Relaxed surfaces of Mo2Se3Li2 (P-1)

Miller indices refer to the conventional cell with roughly a = 7.0 Å, b = 7.0 Å, c = 9.0 Å, alpha = 74.7°, beta = 105.3°, gamma = 94.0°. A slab's termination, or an adsorbate's site, needn't be the most stable one. Unless it was free, the lattice is the bulk crystal's, which may come from another functional.

A (100) slab (12 Li, 12 Mo and 18 Se atoms), relaxed in r2SCAN with the first 16 atoms held:
42
Lattice="7.0365 0 0 2.4865 8.7081 0 0 0 27.3226" pbc="T T F"
Se 6.295 3.395 11.641
Li 5.23 8.522 11.574
Se 7.271 7 11.71
Mo 1.489 4.732 12.14
Se 2.805 2.417 12.511
Li 9.199 8.522 12.483
Se 3.623 6.143 12.659
Li 5.794 5.143 13.382
Li 4.874 2.133 13.941
Se 7.045 1.132 14.663
Se 7.863 4.859 14.812
Li 3.956 7.462 14.839
Mo 2.143 2.543 15.183
Se 3.397 0.276 15.612
Se 4.374 3.88 15.682
Li 7.925 7.462 15.748
Li 5.157 3.801 7.816
Se 7.444 3.185 7.925
Li 1.609 0.908 8.117
Se 8.228 6.718 8.052
Mo 2.443 4.542 8.603
Se 3.684 2.217 9.023
Se 4.657 5.892 8.992
Li 5.399 0.182 9.399
Mo 7.268 5.099 9.834
Se 0.673 0.299 10.279
Mo 1.461 2.848 10.324
Mo 2.46 6.427 10.33
Mo 3.728 4.182 10.833
Mo 6.94 3.094 16.489
Mo 1.172 0.849 16.992
Mo 2.17 4.427 16.999
Se 2.959 6.977 17.044
Mo 3.401 2.177 17.488
Li 5.269 7.093 17.924
Se 6.011 1.384 18.33
Se 6.984 5.059 18.3
Mo 1.188 2.733 18.72
Li 2.023 6.368 19.206
Se 2.44 0.558 19.27
Se 3.225 4.091 19.398
Li 5.511 3.475 19.507

A (010) slab (12 Li, 12 Mo and 18 Se atoms), relaxed in r2SCAN with the first 16 atoms held:
42
Lattice="6.9585 0 0 2.6338 8.6647 0 0 0 28.0148" pbc="T T F"
Li 5.771 2.292 11.582
Se 4.084 4.226 11.722
Se 5.06 7.908 11.965
Mo 2.885 6.528 12.418
Li 2.292 1.919 12.661
Se 7.604 5.215 12.928
Se 5.992 0.142 12.981
Li 4.982 4.335 14.049
Li 6.43 7.184 13.966
Se 2.787 2.712 15.034
Se 3.809 6.304 15.087
Li 6.487 0.936 15.354
Mo 1.568 4.991 15.597
Se 6.353 3.611 16.05
Se 7.328 7.293 16.293
Li 3.008 0.562 16.433
Li 4.944 6.086 7.398
Se 3.08 4.638 8.259
Se 4.034 8.176 8.263
Mo 8.846 6.908 8.886
Li 2.709 1.588 9.035
Li 6.171 3.028 9.012
Se 6.647 5.585 9.215
Se 5.013 0.52 9.381
Mo 4.099 6.256 10.096
Se 1.012 2.418 10.57
Mo 1.861 4.934 10.598
Mo 2.896 8.505 10.646
Mo 7.611 7.202 11.157
Mo 3.801 4.317 16.858
Se 0.808 0.436 17.444
Mo 1.558 3.014 17.369
Mo 2.593 6.585 17.417
Mo 7.313 5.263 17.919
Se 3.766 2.335 18.634
Se 4.766 5.934 18.8
Li 6.07 1.267 18.979
Li 5.242 8.491 19.003
Mo 2.566 4.611 19.129
Se 7.379 3.343 19.751
Se 8.332 6.881 19.756
Li 6.468 5.433 20.617

A (101) slab (18 Li, 18 Mo and 27 Se atoms), relaxed in r2SCAN with the first 36 atoms held:
63
Lattice="7.0365 0 0 2.7547 12.6294 0 0 0 30.4637" pbc="T T F"
Se 7.099 10.874 11.602
Se 3.61 9.584 11.826
Li 2.274 5.244 11.876
Mo 0.491 1.515 12.108
Li 6.243 4.765 12.649
Mo 9.33 11.748 12.73
Li 5.679 8.589 12.892
Se 7.85 7.358 12.979
Se 4.202 6.13 13.335
Se 1.243 3.701 13.447
Se 5.321 1.272 13.559
Se 1.673 0.044 13.914
Li 6.599 11.443 14.002
Li 3.28 2.638 14.245
Mo 2.948 8.284 14.164
Mo 1.995 5.888 14.786
Li 7.249 2.159 15.018
Se 8.668 10.448 15.068
Se 5.178 9.158 15.292
Mo 7.768 8.046 15.577
Mo 4.241 6.76 15.903
Se 6.831 5.647 16.188
Se 3.342 4.358 16.412
Li 2.006 0.017 16.462
Mo 2.977 8.918 16.694
Li 8.73 12.167 17.235
Mo 2.025 6.521 17.316
Li 5.41 3.362 17.478
Se 0.545 2.132 17.565
Se 3.933 0.904 17.921
Se 3.73 11.104 18.033
Se 7.808 8.675 18.145
Se 4.159 7.447 18.5
Li 6.331 6.216 18.588
Mo 2.679 3.058 18.75
Li 5.766 10.041 18.831
Li 2.374 10.778 7.314
Se 5.438 0.119 8.314
Li 3.17 0.907 8.491
Se 8.577 8.898 8.592
Se 4.485 11.386 8.658
Li 6.835 10.606 8.99
Li 3.848 8.91 9.364
Mo 0.477 0.9 9.637
Mo 9.322 11.159 10.156
Se 6.254 3.012 10.389
Se 2.701 1.794 10.709
Mo 5.305 0.687 10.986
Li 8.356 8.633 11.013
Mo 4.516 12.005 11.322
Mo 1.728 0.648 19.374
Li 2.683 9.55 19.631
Se 1.43 5.224 19.654
Se 4.888 3.96 19.917
Mo 7.484 2.832 20.162
Mo 3.965 1.521 20.505
Se 6.582 0.404 20.819
Se 5.751 11.819 21.103
Mo 2.695 3.657 21.278
Mo 1.758 1.339 21.855
Se 7.6 3.508 22.665
Li 6.09 1.611 22.946
Se 3.792 2.215 23.065
